Relaxed structures from a DFT study of the aqueous cleavage of the Ge-Ge bond of Ge(GeH3)F2-GeH3 (a cluster model of germanium) by OH⁻; 3 further explicit waters

They can include metastable forms and fragments. Learned potentials proposed many of the starting structures.

The reactants' complex (2 F, 3 Ge, 13 H and 4 O atoms, charge -1, singlet), relaxed in B3LYP-D4 in a continuum of water:
22
pbc="F F F"
F 1.581 -0.664 0.498
Ge 0.215 -1.514 -0.339
F -0.167 -0.198 -1.539
Ge 1.251 -3.306 -1.659
Ge -1.645 -1.561 1.267
O -0.181 3.038 0.724
O -2.128 1.726 -0.446
O 1.289 2.36 -1.35
O 1.124 1.481 2.38
H 1.856 -4.316 -0.674
H 0.147 -3.951 -2.508
H 2.332 -2.663 -2.539
H -2.949 -1.578 0.458
H -1.487 -2.852 2.085
H -1.54 -0.318 2.158
H 0.624 2.124 1.78
H -1.417 2.276 0.02
H -1.62 1.043 -0.912
H 0.745 2.677 -0.558
H 0.915 1.486 -1.545
H -0.27 3.985 0.899
H 1.322 0.726 1.8

The products' complex (2 F, 3 Ge, 13 H and 4 O atoms, charge -1, singlet), relaxed in B3LYP-D4 in a continuum of water:
22
pbc="F F F"
F 2.362 -1.093 0.219
Ge 0.563 -0.591 0.585
F -1.245 -0.181 1.164
Ge 0.219 0.306 -1.651
Ge 1.356 3.569 0.782
O 0.17 -2.348 0.931
O -1.497 -3.368 -1.01
O -3.208 -1.194 -0.424
O 1.175 0.302 2.041
H -1.056 1.163 -1.717
H 1.44 1.148 -2.059
H 0.086 -0.891 -2.613
H 1.416 3.608 2.319
H 1.416 5.009 0.238
H 2.552 2.771 0.237
H 0.99 -2.863 0.86
H -1.053 -3.188 -1.853
H -0.869 -3.034 -0.322
H -2.561 -0.757 0.171
H -2.719 -1.992 -0.72
H 0.044 2.91 0.331
H 0.42 0.713 2.491

An intermediate (2 F, 3 Ge, 13 H and 4 O atoms, charge -1, singlet), relaxed in B3LYP-D4 in a continuum of water:
22
pbc="F F F"
F 0.799 1.48 -1.428
Ge -0.272 -0.075 -0.944
F -1.164 -1.807 -0.389
Ge -1.045 -0.492 -3.22
Ge -1.438 1.094 0.86
O 2.127 2.603 0.659
O -0.7 -2.415 2.17
O 2.199 0.075 1.939
O 1.312 -0.892 -0.464
H -0.507 -1.855 -3.702
H -0.577 0.606 -4.196
H -2.587 -0.544 -3.233
H -2.917 0.657 0.889
H -0.8 0.735 2.219
H -1.376 2.622 0.672
H 1.12 -1.828 -0.289
H -0.888 -2.206 1.224
H -0.451 -1.56 2.552
H 2.212 1.797 1.214
H 1.42 0.051 2.516
H 1.65 2.271 -0.132
H 1.881 -0.316 1.085

An intermediate (2 F, 3 Ge, 13 H and 4 O atoms, charge -1, singlet), relaxed in B3LYP-D4 in a continuum of water:
22
pbc="F F F"
F 0.503 -1.799 1.896
Ge 1.419 -0.952 0.619
F 2.531 -2.357 0.34
Ge 2.821 0.949 1.221
Ge -0.374 1.881 -2.188
O 0.481 -1.137 -0.894
O -1.915 -2.461 -0.547
O -2.703 -0.672 1.377
O -0.374 0.785 1.178
H 4.277 0.537 0.969
H 2.549 1.234 2.702
H 2.374 2.098 0.313
H -0.676 3.363 -1.669
H -1.49 1.906 -3.33
H 0.826 2.315 -3.148
H 0.177 -0.249 -1.244
H -2.417 -2.39 -1.372
H -1.047 -2.028 -0.735
H -2.499 -1.365 0.7
H -2.775 -1.153 2.215
H -0.473 1.216 0.302
H -1.217 0.279 1.296
